Relaxed structures from a DFT study of the gas-phase oxidative addition IrCl(CO)2 + Si2H6 → Ir(SiH3)2Cl(CO)2

They can include metastable forms and fragments. Learned potentials proposed many of the starting structures.

A free molecule (2 C, 1 Cl, 6 H, 1 Ir, 2 O and 2 Si atoms, singlet), relaxed in ωB97X-D3(BJ):
14
pbc="F F F"
Ir -0.901 0.48 -0.365
C -0.125 0.422 -2.139
O 0.368 0.365 -3.156
C -1.557 0.474 1.458
O -1.896 0.449 2.537
Cl -2.842 1.516 -1.152
Si 1.231 0.968 0.496
H 1.112 2.357 1.022
H 1.702 0.107 1.616
H 2.281 0.947 -0.555
Si 0.033 -1.642 0.017
H 1.473 -1.8 -0.329
H -0.139 -2.089 1.424
H -0.74 -2.555 -0.872
